Relaxed surfaces of CuSi (Immm)

Miller indices refer to the conventional cell with roughly a = 2.5 Å, b = 3.7 Å, c = 12.2 Å. A slab's termination, or an adsorbate's site, needn't be the most stable one. Unless it was free, the lattice is the bulk crystal's, which may come from another functional.

A (001) slab (4 Cu and 4 Si atoms), relaxed in r2SCAN:
8
Lattice="2.5118 0 0 0 3.6407 0 0 0 24.5728" pbc="T T F"
Cu 0 0 7.377
Si 1.256 1.82 8.04
Si 1.256 1.82 10.457
Cu 0 0 11.459
Cu 1.256 1.82 13.114
Si 0 0 14.116
Si 0 0 16.533
Cu 1.256 1.82 17.196

A (001) slab with F added as an adsorbate (16 Cu, 1 F and 16 Si atoms), relaxed in r2SCAN with the first 20 atoms held:
33
Lattice="5.0236 3.6407 0 -5.0236 3.6407 0 0 0 24.5728" pbc="T T F"
Cu 0 0 6.127
Cu -2.512 3.641 6.127
Cu 0 3.641 6.127
Cu 2.512 3.641 6.127
Si -1.256 1.82 6.79
Si 1.256 1.82 6.79
Si -1.256 5.461 6.79
Si 1.256 5.461 6.79
Si -1.256 1.82 9.207
Si 1.256 1.82 9.207
Si -1.256 5.461 9.207
Si 1.256 5.461 9.207
Cu 0 0 10.209
Cu -2.512 3.641 10.209
Cu 0 3.641 10.209
Cu 2.512 3.641 10.209
Cu -1.256 1.82 11.864
Cu 1.256 1.82 11.864
Cu -1.256 5.461 11.864
Cu 1.256 5.461 11.864
Si 0 3.641 12.838
Si 0 7.28 12.84
Si -2.549 3.641 12.918
Si 2.549 3.641 12.918
Si 0 3.635 15.21
Si -2.509 3.642 15.302
Si 2.509 3.642 15.302
Cu -1.236 1.809 15.934
Cu 1.236 1.809 15.934
Cu -1.232 5.476 15.909
Cu 1.232 5.476 15.909
Si 0 7.28 16.693
F 0 7.273 18.306

A (001) slab (16 Cu and 16 Si atoms), relaxed in r2SCAN with the first 20 atoms held:
32
Lattice="5.0236 3.6407 0 -5.0236 3.6407 0 0 0 24.5728" pbc="T T F"
Cu 0 0 6.127
Cu -2.512 3.641 6.127
Cu 0 3.641 6.127
Cu 2.512 3.641 6.127
Si -1.256 1.82 6.79
Si 1.256 1.82 6.79
Si -1.256 5.461 6.79
Si 1.256 5.461 6.79
Si -1.256 1.82 9.207
Si 1.256 1.82 9.207
Si -1.256 5.461 9.207
Si 1.256 5.461 9.207
Cu 0 0 10.209
Cu -2.512 3.641 10.209
Cu 0 3.641 10.209
Cu 2.512 3.641 10.209
Cu -1.256 1.82 11.864
Cu 1.256 1.82 11.864
Cu -1.256 5.461 11.864
Cu 1.256 5.461 11.864
Si 0 0 12.75
Si 0 3.64 12.819
Si -2.547 3.641 12.934
Si 2.547 3.641 12.934
Si 0 3.641 15.187
Si -2.58 3.641 15.311
Si 2.58 3.641 15.311
Cu -1.24 1.854 15.978
Cu 1.24 1.854 15.978
Cu -1.24 5.428 15.975
Cu 1.24 5.428 15.975
Si 0 0 16.552
